Relaxed point defects in La10Bi8O27 (P1)

Each is one defect in a periodic cell, named by the atoms that it adds and removes. Nearby atoms may have rearranged, and its site needn't be the most stable one. Unless it was free, the lattice is the bulk crystal's, which may come from another functional.

Ru in place of one Bi atom (Bi15La20O54Ru, charge -2, atomic moments summing to 1 μB), loosely relaxed in r2SCAN:
90
Lattice="-6.1621 10.194 0.0007 -6.1591 3.0633 9.7539 10.2823 10.1937 -0.0008" pbc="T T T"
La 2.085 10.215 0.034
O -2.055 7.994 0.532
O 6.255 8.025 0.527
O 0.112 4.197 0.741
O 2.069 7.887 0.711
O -2.107 14.425 0.729
O 2.076 14.462 0.718
O 6.152 14.476 0.668
O 4.081 18.105 0.713
O -4.048 11.387 0.777
O -0.029 11.378 0.834
O 4.177 11.37 0.799
O 8.2 11.377 0.837
O 4.308 6.655 2.293
O -4.065 6.647 2.406
O -0.115 6.596 2.372
O -2.038 10.38 2.425
O -6.151 10.437 2.457
O 2.053 10.398 2.462
O 6.203 10.436 2.478
Ru 1.646 14.934 2.478
O 2.032 16.76 2.539
Bi -3.78 4.566 2.744
Bi -1.926 14.834 2.75
Bi 0.047 4.575 2.784
La -2.051 8 2.943
La 2.091 7.819 3.007
La -6.128 7.939 3.012
Bi 0.016 11.111 2.974
Bi 8.222 11.15 2.966
Bi -4.046 11.159 2.95
Bi 4.122 11.154 2.99
La 0.04 18.229 2.954
O -4.008 15.27 3.168
O 4.114 9.126 3.717
O -4.113 9.168 3.732
O 0.036 9.11 3.814
O 1.242 13.843 3.776
O 2.106 19.379 3.841
O -6.104 7.436 5.434
O -2.087 7.46 5.398
O -0.014 17.655 5.385
O 2.137 7.438 5.473
O -4.078 11.305 5.986
O 4.137 11.266 5.956
Bi -2.068 5.458 6.248
La 0.017 8.556 6.246
La -4.073 8.87 6.207
Bi 4.15 15.647 6.249
La -2.011 19.029 6.208
Bi 0.015 15.639 6.267
Bi -4.028 15.656 6.297
La 2.072 18.759 6.277
Bi 2.076 12.084 6.44
Bi -6.133 12.061 6.495
Bi -2.027 12.074 6.485
Bi 0.014 22.226 6.496
O -4.107 6.162 6.804
O -6.133 16.332 6.777
O 2.098 16.362 6.823
O -6.381 10.011 6.873
O -1.771 10.026 6.851
O 1.815 10.03 6.876
O -2.019 16.371 6.856
O 0.264 20.183 6.912
O -8.201 12.692 7.06
O 0.021 12.747 7.073
O -6.144 5.21 8.401
O -8.188 15.515 8.386
O 0.044 15.535 8.423
O 2.348 12.299 8.525
O -4.09 15.437 8.46
O -4.074 8.698 8.555
O -10.513 12.253 8.57
O -5.889 12.27 8.571
O -2.277 12.255 8.565
O -2.053 18.89 8.577
O -8.161 8.579 8.699
O -0.001 8.579 8.669
La -4.083 6.392 9.246
La -6.142 16.564 9.315
La -2.012 16.606 9.315
La 2.079 16.576 9.333
La -4.091 20.111 9.38
La -6.14 9.869 9.465
La -2.01 9.861 9.453
La -8.208 13.247 9.466
La 0.014 13.278 9.459
La 0.018 20.032 9.49
La -6.141 3.099 9.752

Ru in place of one Bi atom (Bi15La20O54Ru, atomic moments summing to 2.9 μB), loosely relaxed in r2SCAN:
90
Lattice="-6.1621 10.194 0.0007 -6.1591 3.0633 9.7539 10.2823 10.1937 -0.0008" pbc="T T T"
La -6.142 10.173 0.004
O -1.975 7.996 0.615
O 6.075 7.967 0.551
O -0.121 4.303 0.741
O 2.015 7.953 0.681
O 8.168 11.329 0.716
O -2.017 14.512 0.746
O 4.053 18.04 0.733
O 4.107 11.334 0.782
O -4.11 11.411 0.782
O -0.061 11.379 0.806
O 2.064 14.298 0.845
O 6.068 14.283 0.841
O 6.135 10.383 2.294
O -3.933 6.555 2.416
O -6.166 10.336 2.408
O 2.039 10.478 2.436
O 1.797 16.734 2.399
O -0.033 6.605 2.544
O 4.071 6.622 2.497
O -2.081 10.469 2.465
Bi -0.046 4.568 2.78
Bi 6.125 14.748 2.848
Bi -2.094 14.779 2.775
Bi 2.06 14.753 2.847
Bi -0.044 11.187 2.931
Bi 4.174 11.177 2.923
La 2.024 8.044 3.011
La -2.078 8.079 3.009
Bi -4.177 11.138 2.959
Bi 8.102 11.123 2.992
O -4.148 14.432 2.952
La 4.092 18.106 3.038
La -0.053 18.251 2.956
O 4.084 15.173 3.196
O -4.152 9.134 3.792
O -0.003 9.247 3.843
O 4.078 9.238 3.823
O 2.028 19.32 3.787
O 6.808 11.73 4.882
O -0.072 17.605 5.35
O 2.04 7.371 5.375
O -2.106 7.519 5.419
O -6.217 7.472 5.47
O -4.235 11.443 6.093
La -0.039 8.562 6.247
Bi -0.042 15.619 6.239
Bi -2.174 5.436 6.311
La -4.147 8.798 6.251
Bi -4.142 15.613 6.257
Bi 4.124 15.688 6.288
La -2.068 18.81 6.263
La 1.912 18.833 6.273
Bi -2.134 12.024 6.444
Bi -6.315 11.96 6.459
Bi 2.1 12.072 6.552
O 2.003 10.003 6.727
Ru -9.803 11.817 6.741
O -4.17 6.265 6.846
O 0.125 12.621 6.777
O -6.168 16.326 6.786
O -2.093 16.349 6.796
O 1.998 16.344 6.773
O -1.895 10.003 6.89
O -0.177 20.133 6.938
O -6.431 9.928 6.959
O -8.522 13.251 7.01
O -6.194 5.249 8.442
O -4.13 15.395 8.401
O -0.047 15.446 8.368
O -8.254 15.648 8.442
O -6.093 12.324 8.504
O -2.244 12.334 8.502
O 0.062 8.587 8.634
O -4.117 8.688 8.629
O 2.252 12.179 8.61
O -2.176 18.768 8.641
O -8.368 8.574 8.658
O -10.343 12.093 8.683
La -4.154 6.425 9.318
La -6.177 16.541 9.261
La -2.085 16.512 9.289
La 2.015 16.493 9.261
La -6.252 9.871 9.475
La -2.088 9.869 9.451
La 0.008 13.23 9.497
La -8.302 13.27 9.495
La -4.119 20.002 9.508
La -0.044 20.024 9.488
La -4.15 13.271 9.711

Ru in place of one Bi atom (Bi15La20O54Ru, charge +3, atomic moments summing to 1.8 μB), loosely relaxed in r2SCAN:
90
Lattice="-6.1621 10.194 0.0007 -6.1591 3.0633 9.7539 10.2823 10.1937 -0.0008" pbc="T T T"
La -0.008 0.027 0.034
La -1.997 10.265 0.005
O 6.144 7.997 0.542
O -2.085 8.003 0.603
O -0.001 4.235 0.731
O 1.986 7.896 0.671
O -2.087 14.423 0.714
O 4.229 18.099 0.723
O -4.081 11.331 0.816
O 4.115 11.333 0.781
O 8.201 11.327 0.798
O 2.086 14.375 0.793
O 6.102 14.368 0.821
O -0.016 11.415 0.879
O -0.138 6.592 2.438
O 4.215 6.613 2.393
O 2.049 10.37 2.421
O 6.148 10.428 2.409
O 1.884 16.815 2.368
O -3.899 6.511 2.474
O -6.194 10.407 2.46
O -2.023 10.467 2.499
Bi -2.079 14.787 2.739
Bi 0.004 4.572 2.764
Bi 2.064 14.813 2.8
Bi 4.101 11.135 2.921
Bi 6.103 14.702 2.862
La 2.042 7.9 2.99
La -2.049 8.051 3.019
Bi -4.135 11.142 2.993
Bi 0.048 11.125 3.004
Bi 8.191 11.133 2.954
La 4.117 18.09 3.042
La -0.023 18.266 2.957
O -4.116 14.972 3.167
O 4.089 15.204 3.167
O -4.14 9.15 3.758
O 4.075 9.188 3.839
O 2.057 19.362 3.834
O 0.038 9.168 3.851
O 2.061 7.363 5.417
O -2.079 7.48 5.428
O -0.046 17.649 5.431
O -6.154 7.459 5.477
O -8.799 12.364 5.944
O 4.693 12.385 5.962
O -4.181 11.385 6.086
La -2.133 18.742 6.24
La 2.059 18.719 6.249
Bi -2.091 5.5 6.26
La 0.018 8.589 6.278
La -4.113 8.796 6.255
Bi -4.14 15.584 6.266
Bi -0.022 15.629 6.256
Bi 4.165 15.635 6.26
Bi -6.152 11.98 6.46
Bi -2.062 12.034 6.483
Bi 2.045 12.095 6.547
Ru 0.008 22.03 6.737
O -4.102 6.22 6.823
O 2.017 10.017 6.77
O -2.092 16.316 6.791
O 2.063 16.314 6.771
O -6.176 16.361 6.795
O -6.441 9.981 6.934
O -1.855 9.995 6.869
O -0.018 20.226 6.886
O 0.066 12.625 6.967
O -6.159 5.2 8.423
O -8.217 15.393 8.395
O -4.134 15.396 8.419
O -0.009 15.484 8.383
O -10.255 12.269 8.493
O -2.26 12.284 8.544
O -6.132 12.369 8.517
O -4.133 8.666 8.593
O 2.313 12.22 8.603
O -2.049 18.8 8.603
O -8.328 8.55 8.664
O 0.075 8.594 8.671
La -4.118 6.383 9.258
La -6.152 16.542 9.26
La -2.08 16.525 9.279
La 2.058 16.491 9.257
La -6.208 9.852 9.487
La -2.053 9.858 9.456
La -0.017 13.236 9.502
La -4.099 20.02 9.47
La -4.128 13.25 9.724
La 0.024 19.897 9.657

Ru in place of one Bi atom (Bi15La20O54Ru, charge +2, atomic moments summing to 0.9 μB), relaxed in r2SCAN:
90
Lattice="-6.1621 10.194 0.0007 -6.1591 3.0633 9.7539 10.2823 10.1937 -0.0008" pbc="T T T"
La -6.16 10.186 0.034
O -2.011 7.995 0.579
O 6.09 7.976 0.559
O -0.056 4.273 0.712
O 2.023 7.914 0.658
O -2.06 14.477 0.704
O -4.097 11.338 0.783
O 4.124 11.325 0.765
O 8.187 11.339 0.799
O -0.056 11.358 0.799
O 2.084 14.328 0.825
O 6.084 14.33 0.813
O 4.13 18.058 0.756
O -3.892 6.527 2.431
O -2.051 10.442 2.438
O 2.039 10.424 2.404
O 6.14 10.409 2.368
O 1.819 16.765 2.402
O -0.043 6.599 2.482
O 4.11 6.608 2.467
O -6.21 10.401 2.459
Bi -2.079 14.763 2.741
Bi -0.022 4.563 2.751
Bi 6.112 14.722 2.841
Bi 2.074 14.774 2.831
Bi 8.17 11.112 2.939
Bi -0.011 11.156 2.93
Bi 4.125 11.167 2.912
La 2.038 7.998 2.99
La -2.052 8.058 2.99
Bi -4.128 11.129 2.962
La 4.104 18.081 3.049
La -0.055 18.254 2.966
O -4.131 14.533 3.066
O 4.095 15.232 3.164
O -4.147 9.126 3.747
O 0.013 9.215 3.841
O 4.074 9.23 3.841
O 2.03 19.347 3.822
O 5.497 12.478 5.348
O 2.069 7.374 5.392
O -2.087 7.478 5.42
O -0.056 17.643 5.409
O -6.179 7.46 5.485
O -4.152 11.352 6.085
La -4.123 8.784 6.239
Bi -0.027 15.623 6.246
La -2.098 18.775 6.245
Bi -2.119 5.485 6.265
La 0.014 8.584 6.258
Bi -4.128 15.602 6.258
Bi 4.151 15.651 6.274
La 2.001 18.756 6.265
Bi -6.158 11.983 6.435
Bi -2.057 12.003 6.443
Bi 2.119 12.09 6.582
Ru -10.082 11.903 6.738
O -4.127 6.226 6.825
O 2.031 10.015 6.756
O 0.144 12.628 6.842
O -6.168 16.349 6.778
O -2.085 16.339 6.795
O 2.035 16.323 6.768
O -6.455 9.985 6.912
O -1.844 9.978 6.887
O -0.069 20.254 6.921
O -8.515 12.793 6.971
O -6.181 5.199 8.431
O -4.129 15.402 8.402
O -0.018 15.45 8.372
O -8.231 15.506 8.402
O -6.044 12.341 8.486
O -2.22 12.31 8.498
O -8.351 8.556 8.649
O 0.096 8.579 8.65
O -4.134 8.664 8.591
O -10.423 12.091 8.598
O 2.27 12.192 8.647
O -2.094 18.793 8.617
La -4.138 6.391 9.274
La -6.164 16.529 9.258
La -2.075 16.515 9.281
La 2.037 16.5 9.252
La -6.202 9.858 9.466
La -2.07 9.854 9.452
La -0.017 13.22 9.498
La -4.112 20 9.517
La -8.234 13.265 9.557
La -0.025 19.949 9.573
La -4.122 13.258 9.697

Ru in place of one Bi atom (Bi15La20O54Ru, charge +3, atomic moments summing to 1.9 μB), loosely relaxed in HSE06:
90
Lattice="-6.1621 10.194 0.0007 -6.1591 3.0633 9.7539 10.2823 10.1937 -0.0008" pbc="T T T"
La 2.039 10.183 0.055
O -2.112 7.978 0.608
O 6.221 8.015 0.557
O 6.198 14.45 0.734
O 2.034 14.453 0.687
O 4.162 18.118 0.679
O 0.021 4.164 0.791
O 1.967 7.911 0.76
O 8.192 11.331 0.778
O -4.094 11.365 0.818
O 4.099 11.369 0.783
O -2.106 14.328 0.792
O -0.03 11.392 0.86
O 4.327 6.579 2.336
O -0.28 6.524 2.417
O -6.177 10.408 2.426
O -2.061 10.396 2.443
O 6.162 10.416 2.413
O 2.038 16.79 2.443
O -4.093 6.576 2.493
O 2.023 10.366 2.452
Bi 2.062 14.763 2.714
Bi 0.058 4.547 2.817
Bi 6.154 14.746 2.759
Bi -2.118 14.8 2.791
Bi 4.108 11.101 2.94
Bi 8.198 11.137 2.917
O 2.046 5.093 3.009
La 2.052 7.872 3.017
La -2.101 8.029 3.006
Bi -4.139 11.138 2.98
Bi -0.005 11.067 2.975
O 4.103 14.516 3.003
La 4.111 18.175 3.001
La 0.018 18.258 2.951
O 4.081 9.104 3.742
O 0.008 9.112 3.83
O -4.148 9.189 3.84
O 2.07 19.388 3.834
O -6.141 7.362 5.428
O -2.064 7.424 5.451
O -0.06 17.656 5.477
O 2.075 7.424 5.555
O -4.417 12.198 5.736
O -7.94 12.585 6.005
O 4.16 11.326 6.108
Bi -2.046 5.436 6.266
La -4.099 8.59 6.258
La -0.084 8.642 6.309
Bi 4.141 15.601 6.26
Bi -0.033 15.673 6.274
La 2.06 18.718 6.251
La -1.985 19.086 6.258
Bi 2.044 12.021 6.506
Bi -0.026 22.202 6.462
Bi -6.169 11.912 6.626
Bi -2.044 12.112 6.555
Ru -4.085 16.192 6.689
O 2.053 16.276 6.746
O -4.089 6.128 6.792
O -2.035 10.031 6.791
O -2.19 16.307 6.826
O -6.053 16.368 6.803
O -6.227 9.907 6.863
O 1.838 9.982 6.898
O 0.286 20.197 6.898
O -0.049 12.608 7.069
O -6.163 5.224 8.388
O -8.186 15.423 8.377
O -4.134 15.452 8.365
O -0.034 15.562 8.38
O -10.312 12.33 8.521
O 2.294 12.272 8.549
O -4.119 8.61 8.614
O -2.343 12.215 8.605
O -6.134 12.29 8.612
O -1.998 18.862 8.589
O -8.146 8.542 8.656
O -0.133 8.594 8.673
La -4.126 6.343 9.276
La 2.078 16.496 9.253
La -6.231 16.569 9.305
La -2.003 16.63 9.342
La -2.066 9.844 9.486
La -0.001 13.246 9.509
La -4.094 20.084 9.457
La 0.036 20.052 9.482
La -6.224 9.736 9.582
La -6.138 3.063 9.721
La -8.267 13.289 9.719

Ru in place of one Bi atom (Bi15La20O54Ru, charge +2, atomic moments summing to 2.8 μB), loosely relaxed in HSE06:
90
Lattice="-6.1621 10.194 0.0007 -6.1591 3.0633 9.7539 10.2823 10.1937 -0.0008" pbc="T T T"
La -6.133 10.215 0.006
La 2.007 10.16 0.007
O 6.184 8.044 0.542
O -2.062 8.002 0.619
O 1.955 7.883 0.716
O 4.149 18.112 0.718
O 0.023 4.212 0.754
O 8.184 11.339 0.762
O -4.08 11.409 0.833
O 4.09 11.357 0.754
O -2.062 14.337 0.772
O 2.084 14.364 0.759
O 6.085 14.388 0.773
O -0.036 11.416 0.873
O 4.299 6.573 2.334
O 2.004 10.344 2.418
O -6.173 10.4 2.449
O 6.136 10.428 2.433
O 1.916 16.79 2.381
O -0.223 6.534 2.467
O -3.977 6.56 2.451
O -2.038 10.412 2.462
Bi 0.058 4.54 2.783
Bi -2.089 14.784 2.773
Bi 2.058 14.792 2.761
Bi 6.123 14.754 2.784
Bi 4.08 11.094 2.932
Bi 8.193 11.121 2.932
La -0.012 18.266 2.946
O 2.063 4.972 3.009
La 2.038 7.846 2.985
La -2.064 8.031 3.012
Bi -4.13 11.117 3.003
Bi 0.015 11.083 2.988
La 4.11 18.125 3.021
O 4.088 14.985 3.182
O 4.049 9.104 3.709
O -4.135 9.129 3.755
O 0.021 9.128 3.841
O 2.062 19.358 3.819
O 2.043 7.399 5.433
O -6.13 7.451 5.487
O -2.046 7.455 5.49
O -0.106 17.674 5.473
O -8.166 12.108 5.837
O -4.187 11.327 5.896
O 4.165 11.324 5.879
La -2.03 19.125 6.242
Bi -2.096 5.488 6.259
La -0.027 8.641 6.305
La -4.112 8.824 6.27
Bi 0.025 15.698 6.251
Bi 4.147 15.673 6.26
La 2.045 18.835 6.296
Bi -6.132 11.933 6.536
Bi -2.041 12.104 6.539
Bi 2.04 12.069 6.507
Bi -0.036 22.2 6.491
Ru -4.061 16.269 6.725
O 2.043 16.356 6.749
O -4.08 6.125 6.79
O -1.863 10.046 6.84
O -2.223 16.289 6.789
O -5.982 16.409 6.823
O 1.855 10.019 6.868
O -6.314 9.92 7.03
O 0.155 20.177 6.974
O -0.002 12.648 7.085
O -4.162 15.336 8.345
O -0.055 15.584 8.35
O -6.168 5.274 8.399
O -8.157 15.458 8.359
O 2.358 12.254 8.545
O -4.039 8.633 8.599
O -2.337 12.224 8.59
O -10.309 12.329 8.572
O -6.158 12.324 8.59
O -2.067 18.86 8.591
O -8.248 8.557 8.709
O -0.047 8.596 8.709
La -4.108 6.386 9.262
La 2.068 16.516 9.254
La -6.188 16.558 9.302
La -2.049 16.603 9.315
La -6.231 9.816 9.527
La -2.036 9.852 9.465
La -0.027 13.265 9.502
La -4.103 20.096 9.457
La 0.024 20.053 9.499
La -8.239 13.3 9.729

Ru in place of one Bi atom (Bi15La20O54Ru, charge +1, atomic moments summing to 1.9 μB), loosely relaxed in HSE06:
90
Lattice="-6.1621 10.194 0.0007 -6.1591 3.0633 9.7539 10.2823 10.1937 -0.0008" pbc="T T T"
O -2.066 8.015 0.528
O 6.177 8.021 0.54
O 2.036 7.861 0.721
O 4.086 18.073 0.734
O 0.018 4.161 0.764
O -4.075 11.356 0.769
O -0.044 11.363 0.808
O 4.128 11.37 0.764
O 8.159 11.353 0.805
O -2.076 14.346 0.79
O 2.114 14.349 0.793
O 6.091 14.345 0.8
O -3.95 6.574 2.382
O -0.213 6.567 2.396
O 4.296 6.566 2.376
O -6.197 10.391 2.425
O 2.022 10.355 2.401
O 1.874 16.76 2.422
O -2.044 10.428 2.459
O 6.149 10.428 2.458
Bi 0.027 4.577 2.77
Bi -2.099 14.777 2.79
Bi 2.086 14.774 2.795
Bi 6.141 14.785 2.79
Bi -4.108 11.118 2.917
Bi -0.005 11.098 2.926
Bi 4.086 11.11 2.917
Bi 8.194 11.101 2.923
O 2.045 4.963 3.032
La 2.046 7.861 2.981
La -2.06 8.066 2.953
La 4.109 18.103 3.015
La -0.023 18.261 2.952
O 4.112 15.074 3.182
O -4.149 9.139 3.704
O 4.055 9.131 3.714
O 0.024 9.148 3.816
O 2.065 19.344 3.813
O -2.065 7.445 5.444
O 2.07 7.385 5.429
O -6.118 7.405 5.481
O -0.118 17.642 5.456
O 4.111 11.309 6.022
O -4.123 11.266 6.079
La -4.107 8.864 6.226
Bi -0.004 15.643 6.246
Bi 4.147 15.623 6.25
La -2.012 19.159 6.234
Bi -2.09 5.444 6.255
La -0.037 8.6 6.284
La 2.039 18.736 6.274
Bi -6.172 12.02 6.498
Bi 2.039 12.045 6.5
Bi -2.081 12.054 6.505
Bi 0.014 22.26 6.5
Ru -4.047 16.264 6.723
O 2.032 16.282 6.738
O -4.09 6.033 6.777
O -2.218 16.27 6.797
O -5.95 16.383 6.815
O -6.453 9.983 6.903
O -1.793 10.014 6.884
O 1.802 9.999 6.893
O 0.264 20.214 6.872
O -8.239 12.826 7.042
O -0.005 12.778 7.041
O -4.137 15.342 8.35
O -0.058 15.589 8.348
O -6.181 5.245 8.391
O -8.144 15.6 8.355
O -4.107 8.63 8.556
O -10.517 12.228 8.567
O -5.952 12.226 8.567
O -2.285 12.217 8.579
O 2.29 12.244 8.561
O -2.019 18.853 8.57
O -8.247 8.523 8.698
O -0.027 8.561 8.721
La -4.114 6.372 9.24
La -6.175 16.544 9.31
La 2.064 16.498 9.252
La -2.034 16.6 9.309
La -6.207 9.848 9.445
La -8.225 13.241 9.427
La -0.038 13.235 9.429
La -2.031 9.845 9.46
La -4.126 20.078 9.451
La 0.021 20.06 9.459
La -4.114 13.214 9.737
La 4.119 13.246 9.748

Ru in place of one Bi atom (Bi15La20O54Ru, atomic moments summing to 2.9 μB), relaxed in HSE06:
90
Lattice="-6.1621 10.194 0.0007 -6.1591 3.0633 9.7539 10.2823 10.1937 -0.0008" pbc="T T T"
La 4.116 20.38 0
O -2.069 8.014 0.528
O 6.181 8.022 0.539
O 2.034 7.848 0.718
O 4.095 18.086 0.74
O 0.012 4.152 0.77
O -0.055 11.346 0.804
O 4.148 11.343 0.774
O -4.078 11.356 0.771
O 8.167 11.358 0.811
O -2.079 14.348 0.78
O 2.103 14.351 0.811
O 6.095 14.358 0.796
O -3.959 6.577 2.39
O -0.233 6.557 2.401
O 4.328 6.558 2.38
O -6.192 10.4 2.428
O 2.026 10.382 2.411
O 1.89 16.773 2.424
O -2.057 10.435 2.463
O 6.169 10.443 2.472
Bi 0.032 4.572 2.772
Bi -2.096 14.771 2.778
Bi 2.082 14.786 2.806
Bi 6.139 14.785 2.784
La -2.066 8.071 2.947
Bi -4.108 11.126 2.923
Bi -0.008 11.098 2.916
Bi 4.095 11.119 2.922
Bi 8.204 11.111 2.926
O 2.048 4.981 2.987
La 2.053 7.863 3.002
La 4.11 18.111 3.014
La -0.007 18.273 2.953
O 4.111 15.07 3.194
O -4.154 9.145 3.703
O 4.07 9.139 3.69
O 0.014 9.154 3.798
O 2.081 19.36 3.82
O -2.08 7.453 5.42
O 2.101 7.45 5.373
O -0.085 17.664 5.414
O -6.123 7.412 5.471
O 4.105 11.284 6.033
O -4.121 11.255 6.057
La -4.101 8.856 6.228
La -2.054 19.075 6.229
Bi -2.07 5.461 6.256
La -0.01 8.578 6.272
Bi 4.137 15.638 6.259
Bi -0.082 15.682 6.261
La 2.038 18.731 6.279
Bi -6.172 12.018 6.501
Bi -2.075 12.033 6.508
Bi 2.049 12.042 6.5
Bi -0.003 22.226 6.494
Ru -4.078 16.247 6.704
O 2.018 16.292 6.743
O -4.097 6.058 6.782
O -6.03 16.372 6.802
O -6.446 9.982 6.904
O -1.799 9.996 6.892
O 1.793 10.006 6.908
O -2.158 16.412 6.85
O 0.262 20.195 6.892
O -0.005 12.747 7.046
O -8.238 12.779 7.042
O -6.184 5.239 8.398
O -4.1 15.311 8.405
O -8.167 15.575 8.363
O -0.044 15.568 8.371
O -4.112 8.629 8.558
O -10.529 12.231 8.56
O -5.947 12.22 8.569
O -2.28 12.203 8.58
O 2.298 12.253 8.561
O -2.037 18.88 8.592
O -8.247 8.523 8.7
O -0.01 8.556 8.725
La -4.113 6.371 9.235
La 2.054 16.499 9.243
La -6.146 16.52 9.279
La -2.065 16.582 9.284
La -8.233 13.233 9.419
La -0.031 13.235 9.426
La -4.123 20.073 9.447
La -2.024 9.835 9.461
La -6.194 9.852 9.45
La 0.004 20.051 9.45
La -4.104 13.224 9.733

Ru in place of one Bi atom (Bi15La20O54Ru, charge -1, atomic moments summing to 2 μB), loosely relaxed in HSE06:
90
Lattice="-6.1621 10.194 0.0007 -6.1591 3.0633 9.7539 10.2823 10.1937 -0.0008" pbc="T T T"
La 4.119 20.381 0.004
O -2.061 8.013 0.531
O 6.178 8.026 0.539
O 2.025 7.835 0.72
O 4.103 18.096 0.746
O 0.01 4.148 0.778
O -4.078 11.347 0.779
O -0.057 11.337 0.801
O 4.149 11.326 0.775
O 8.17 11.355 0.815
O -2.094 14.358 0.768
O 2.103 14.372 0.795
O 6.093 14.366 0.783
O -3.958 6.578 2.385
O -0.237 6.551 2.404
O 4.336 6.555 2.381
O -6.192 10.408 2.432
O 2.029 10.395 2.416
O 1.893 16.78 2.422
O -2.061 10.44 2.472
O 6.176 10.452 2.483
Bi 0.043 4.568 2.78
Bi -2.098 14.766 2.769
Bi 2.074 14.788 2.795
Bi 6.135 14.785 2.773
La -2.065 8.07 2.949
Bi -4.109 11.132 2.933
Bi -0.008 11.091 2.908
Bi 4.096 11.12 2.921
Bi 8.208 11.121 2.931
O 2.053 4.992 2.972
La 2.054 7.859 3.009
La 4.11 18.112 3.014
La -0.003 18.275 2.955
O 4.107 15.088 3.191
O -4.156 9.146 3.698
O 4.072 9.139 3.683
O 0.016 9.151 3.791
O 2.086 19.37 3.819
O -2.1 7.46 5.389
O 2.103 7.473 5.362
O -0.054 17.671 5.381
O -6.124 7.425 5.455
O -4.119 11.239 6.038
O 4.104 11.28 6.041
La -4.098 8.84 6.233
La -2.076 19.032 6.238
Bi -2.043 5.471 6.256
La 0.005 8.55 6.285
Bi -0.108 15.692 6.251
Bi 4.145 15.658 6.269
La 2.043 18.735 6.281
Bi -6.164 12.017 6.502
Bi -2.078 12.017 6.505
Bi 2.05 12.033 6.502
Bi -0.005 22.213 6.49
Ru -4.08 16.278 6.729
O -4.104 6.106 6.8
O 2.034 16.319 6.759
O -6.147 16.388 6.821
O -6.442 9.981 6.904
O -1.807 9.979 6.895
O 1.795 10.003 6.921
O -2.063 16.479 6.866
O 0.264 20.187 6.897
O -8.231 12.732 7.049
O -0.01 12.705 7.056
O -6.183 5.225 8.408
O -4.104 15.28 8.415
O -8.201 15.533 8.378
O -0.022 15.534 8.374
O -4.12 8.633 8.565
O -10.533 12.236 8.555
O -5.938 12.215 8.57
O -2.288 12.195 8.576
O 2.303 12.258 8.563
O -2.023 18.912 8.606
O -8.246 8.524 8.703
O -0.023 8.578 8.745
La -4.113 6.368 9.236
La -6.133 16.518 9.237
La 2.049 16.498 9.239
La -2.087 16.584 9.239
La -6.189 9.851 9.447
La -8.232 13.228 9.418
La -0.034 13.235 9.423
La -4.128 20.058 9.44
La 0.003 20.052 9.447
La -2.027 9.831 9.459
La -4.102 13.223 9.733

Ru in place of one Bi atom (Bi15La20O54Ru, charge -2, atomic moments summing to 2.6 μB), relaxed in HSE06:
90
Lattice="-6.1621 10.194 0.0007 -6.1591 3.0633 9.7539 10.2823 10.1937 -0.0008" pbc="T T T"
La 4.114 20.378 0.016
O -2.055 8.028 0.522
O 6.184 8.015 0.535
O 2.005 7.849 0.72
O -2.077 14.374 0.716
O 2.094 14.415 0.72
O 4.113 18.088 0.74
O 0.004 4.139 0.779
O -4.083 11.348 0.787
O -0.06 11.335 0.818
O 4.16 11.328 0.783
O 8.168 11.359 0.823
O 6.067 14.374 0.79
O -0.27 6.544 2.407
O -3.924 6.598 2.353
O 4.317 6.578 2.354
O -6.203 10.391 2.435
O 2.04 10.405 2.427
O 1.915 16.788 2.396
O -2.063 10.448 2.486
O 6.185 10.407 2.466
Bi -1.977 14.752 2.735
Bi 0.102 4.571 2.788
Bi 1.941 14.754 2.754
Bi 6.09 14.812 2.792
O 2.087 5.085 2.862
La -2.064 8.072 2.95
Bi -4.119 11.116 2.943
Bi 0.001 11.104 2.93
Bi 4.107 11.108 2.931
Bi 8.205 11.091 2.939
La 0.005 18.23 2.949
La 2.076 7.804 3.012
La 4.098 18.028 3.011
O 4.109 15.232 3.2
O -4.166 9.131 3.702
O 4.078 9.124 3.689
O 0.023 9.152 3.788
O 2.091 19.341 3.832
O -2.102 7.456 5.392
O 2.102 7.47 5.374
O -0.056 17.664 5.395
O -6.124 7.43 5.487
O -4.126 11.239 6.022
O 4.106 11.276 6.034
La -4.099 8.839 6.222
La -2.076 19.024 6.235
Bi -2.042 5.467 6.258
La 0.01 8.552 6.278
Bi -0.113 15.683 6.253
Bi 4.136 15.651 6.266
La 2.039 18.731 6.283
Bi -6.168 12.025 6.503
Bi -2.079 12.023 6.512
Bi 2.055 12.035 6.509
Bi -0.009 22.219 6.49
O -4.104 6.098 6.801
Ru -4.084 16.287 6.754
O 2.03 16.319 6.767
O -6.155 16.394 6.833
O -6.448 9.992 6.911
O -1.812 9.982 6.88
O 1.804 10.003 6.918
O -2.059 16.474 6.875
O 0.27 20.197 6.891
O -8.235 12.732 7.047
O -0.01 12.679 7.064
O -6.188 5.223 8.413
O -4.106 15.273 8.423
O -8.204 15.526 8.379
O -0.018 15.522 8.38
O -4.126 8.636 8.56
O -10.537 12.242 8.554
O -5.939 12.227 8.567
O -2.292 12.19 8.584
O 2.307 12.26 8.567
O -2.012 18.916 8.599
O -8.248 8.526 8.71
O -0.03 8.589 8.727
La -4.113 6.374 9.245
La -2.088 16.589 9.249
La -6.132 16.538 9.261
La 2.042 16.499 9.253
La -8.234 13.243 9.422
La -0.029 13.23 9.439
La -2.023 9.818 9.471
La -6.19 9.853 9.467
La -4.124 20.039 9.458
La -0.001 20.044 9.461
La -4.102 13.235 9.744
